Relaxed structures: CsCO3

One point defect at a time was put into CsCO3: C vacancy; O vacancy; Cs vacancy. The perfect cell has 40 atoms. Its lattice was held, and the atoms relaxed.

CsCO3 (R-3c), relaxed in PBEsol:
{"group": "R-3c", "cell": {"a": 5.944, "c": 22.59}, "sites": [["C", "6a", 0, 0, 0.25], ["Cs", "6b", 0, 0, 0], ["O", "18e", 0, 0.2143, 0.25]]}

A neutral C vacancy in CsCO3 (R-3c), 40-atom cell, spin-polarized, relaxed in PBEsol:
{"group": "R32", "cell": {"a": 11.888, "c": 22.59}, "sites": [["C", "3b", 0, 0, 0.5], ["C", "9d", 0, 0.479, 0], ["C", "9e", 0, 0.4912, 0.5], ["Cs", "6c", 0, 0, 0.2435], ["Cs", "18f", 0.0227, 0.5232, 0.2477], ["O", "9d", 0, 0.3716, 0], ["O", "9d", 0, 0.9307, 0], ["O", "9e", 0, 0.1076, 0.5], ["O", "9e", 0, 0.5986, 0.5], ["O", "18f", 0.0517, 0.2276, 0.8421], ["O", "18f", 0.0803, 0.8542, 0.3331]]}

A neutral C vacancy in CsCO3 (R-3c), 40-atom cell, spin-polarized, relaxed in r2SCAN (doubtful):
{"group": "R32", "cell": {"a": 11.987, "c": 22.741}, "sites": [["C", "3b", 0, 0, 0.5], ["C", "9d", 0, 0.4514, 0], ["C", "9e", 0, 0.4739, 0.5], ["Cs", "6c", 0, 0, 0.2425], ["Cs", "18f", 0.0334, 0.5444, 0.2494], ["O", "9d", 0, 0.3452, 0], ["O", "9d", 0, 0.9314, 0], ["O", "9e", 0, 0.1065, 0.5], ["O", "9e", 0, 0.5799, 0.5], ["O", "18f", 0.0351, 0.2285, 0.84], ["O", "18f", 0.1062, 0.5575, 0.0014]]}

A neutral O vacancy in CsCO3 (R-3c), 40-atom cell, spin-polarized, relaxed in PBEsol:
39
Lattice="-5.9442 -3.4319 7.5299 5.9442 -3.4319 7.5299 0 6.8637 7.5299" pbc="T T T"
O 0.681 -1.085 5.438
O -1.228 0 5.647
C 0.048 0 5.647
O 0.681 1.085 5.857
Cs -5.696 -3.316 7.52
O -0.712 2.276 9.25
O -3.019 -3.203 9.334
O -1.874 -1.307 9.336
O 1.863 -2.171 9.426
C -2.99 -1.926 9.368
O -4.082 -1.261 9.399
C -0.721 3.432 9.412
O 4.071 -2.125 9.489
C 2.955 -1.505 9.457
O 2.925 -0.229 9.491
O -0.712 4.587 9.575
Cs 2.623 -4.623 11.276
Cs 0.249 -0.116 11.305
Cs 5.729 -0.042 11.409
O 1.898 2.189 12.831
C 2.993 1.576 13.08
O -2.943 3.123 13.127
O 0.402 -4.539 13.19
O -1.515 -3.432 13.177
C -0.239 -3.432 13.177
O 0.402 -2.325 13.164
O 3.001 0.309 13.228
O -1.858 1.197 13.199
O 4.086 2.235 13.156
C -2.952 1.856 13.274
O -4.046 1.243 13.524
Cs -2.686 -1.445 14.887
Cs -0.215 3.474 14.945
Cs 2.623 -2.24 15.079
O -0.221 -1.103 16.852
C 0.417 0 16.942
O 1.695 0 16.942
O -0.221 1.103 17.033
Cs -2.686 1.445 18.998

A neutral O vacancy in CsCO3 (R-3c), 40-atom cell, spin-polarized, relaxed in r2SCAN:
39
Lattice="-5.9934 -3.4603 7.5802 5.9934 -3.4603 7.5802 0 6.9206 7.5802" pbc="T T T"
O 0.751 -1.063 5.406
O -1.154 0 5.685
C 0.116 0 5.685
O 0.751 1.063 5.964
Cs -0.157 -3.393 7.439
Cs -5.769 -3.387 7.596
O -2.969 -3.311 9.363
C -2.983 -2.042 9.425
O 1.905 -2.046 9.447
O -1.894 -1.386 9.376
O -1.092 2.301 9.448
O -4.089 -1.414 9.504
C 3.01 -1.418 9.526
C -1.112 3.46 9.475
O -1.092 4.62 9.503
O 4.099 -2.074 9.574
O 3.024 -0.149 9.588
Cs 2.564 -4.529 11.384
Cs 0.224 -0.073 11.355
Cs 5.837 -0.067 11.512
O 1.961 2.149 12.941
O 0.294 -2.355 13.21
C 3.031 1.503 13.184
O -2.997 3.22 13.209
O 0.294 -4.565 13.321
O -1.616 -3.46 13.265
C -0.343 -3.46 13.265
O 2.997 0.24 13.322
O -1.852 1.341 13.266
C -2.963 1.957 13.347
O 4.142 2.12 13.265
O -4.032 1.311 13.589
Cs -2.601 -1.354 15.006
Cs 2.564 -2.392 15.147
O -0.019 -1.099 16.963
C 0.617 0 17.055
O 1.89 0 17.055
O -0.019 1.099 17.148
Cs -2.601 1.354 19.105

A neutral Cs vacancy in CsCO3 (R-3c), 40-atom cell, spin-polarized, relaxed in PBEsol:
{"group": "R-3", "cell": {"a": 11.888, "c": 22.59}, "sites": [["C", "6c", 0, 0, 0.2683], ["C", "18f", 0.0104, 0.5015, 0.2308], ["Cs", "3b", 0, 0, 0.5], ["Cs", "9d", 0, 0.5, 0.5], ["Cs", "9e", 0, 0.5, 0], ["O", "18f", 0.0378, 0.2838, 0.5719], ["O", "18f", 0.0448, 0.7983, 0.5734], ["O", "18f", 0.0553, 0.1233, 0.7313], ["O", "18f", 0.1005, 0.2288, 0.1202]]}
